Relaxed structures from a DFT study of the gas-phase reaction CH3CH2OH + Si(O)(OSiH3)3 → CH2CH2OH + Si(OH)(OSiH3)3; second reactant: a molecular model of a non-bridging oxygen, surface modeled: silica

They can include metastable forms and fragments. Learned potentials proposed many of the starting structures.

A free molecule (2 C, 5 H and 1 O atoms, doublet), relaxed in ωB97X-D3(BJ):
8
pbc="F F F"
C -0.296 0.97 -0.05
H 0.532 1.597 -0.395
H -1.25 1.444 0.197
C -0.182 -0.51 -0.154
H -0.41 -0.849 -1.185
H -0.926 -1.003 0.503
O 1.134 -0.991 0.108
H 1.397 -0.659 0.975

The products' complex (2 C, 15 H, 5 O and 4 Si atoms, doublet), relaxed in ωB97X-D3(BJ):
26
pbc="F F F"
C -2.536 1.307 -0.383
H -3.619 1.23 -0.512
H 0.751 1.508 0.809
H -1.882 0.699 -1.016
C -1.965 2.039 0.777
H -2.654 2.831 1.124
H -1.803 1.359 1.635
O -0.671 2.598 0.504
H -0.717 3.077 -0.334
O 1.359 0.744 0.856
Si 0.784 -0.65 0.26
O 0.411 -0.509 -1.325
Si 1.075 0.367 -2.544
H 0.693 1.799 -2.403
H 0.539 -0.15 -3.827
H 2.555 0.258 -2.53
O 1.944 -1.764 0.452
Si 3.492 -1.739 1.008
H 4.313 -0.795 0.208
H 3.528 -1.341 2.437
H 4.037 -3.112 0.861
O -0.572 -1.113 1.019
Si -1.948 -1.969 0.776
H -2.267 -2.061 -0.671
H -3.055 -1.277 1.485
H -1.79 -3.335 1.334

The reactants' complex (2 C, 15 H, 5 O and 4 Si atoms, doublet), relaxed in ωB97X-D3(BJ):
26
pbc="F F F"
C 0.634 2.069 -2.267
H -0.063 2.069 -3.121
H 0.058 2.319 -1.364
H 1.381 2.859 -2.441
C 1.321 0.724 -2.119
H 2.022 0.727 -1.272
H 1.894 0.471 -3.03
O 0.403 -0.341 -1.839
H -0.306 -0.338 -2.494
O -1.626 0.227 -0.672
Si -0.73 -0.361 0.597
O 0.565 0.56 0.926
Si 0.819 2.037 1.595
H 1.025 1.908 3.059
H 2.04 2.61 0.973
H -0.335 2.933 1.332
O -0.286 -1.909 0.462
Si 0.893 -2.8 -0.262
H 1.098 -4.001 0.588
H 2.168 -2.046 -0.341
H 0.467 -3.241 -1.611
O -1.781 -0.248 1.835
Si -2.704 -1.323 2.673
H -1.847 -2.145 3.564
H -3.44 -2.213 1.74
H -3.669 -0.547 3.489
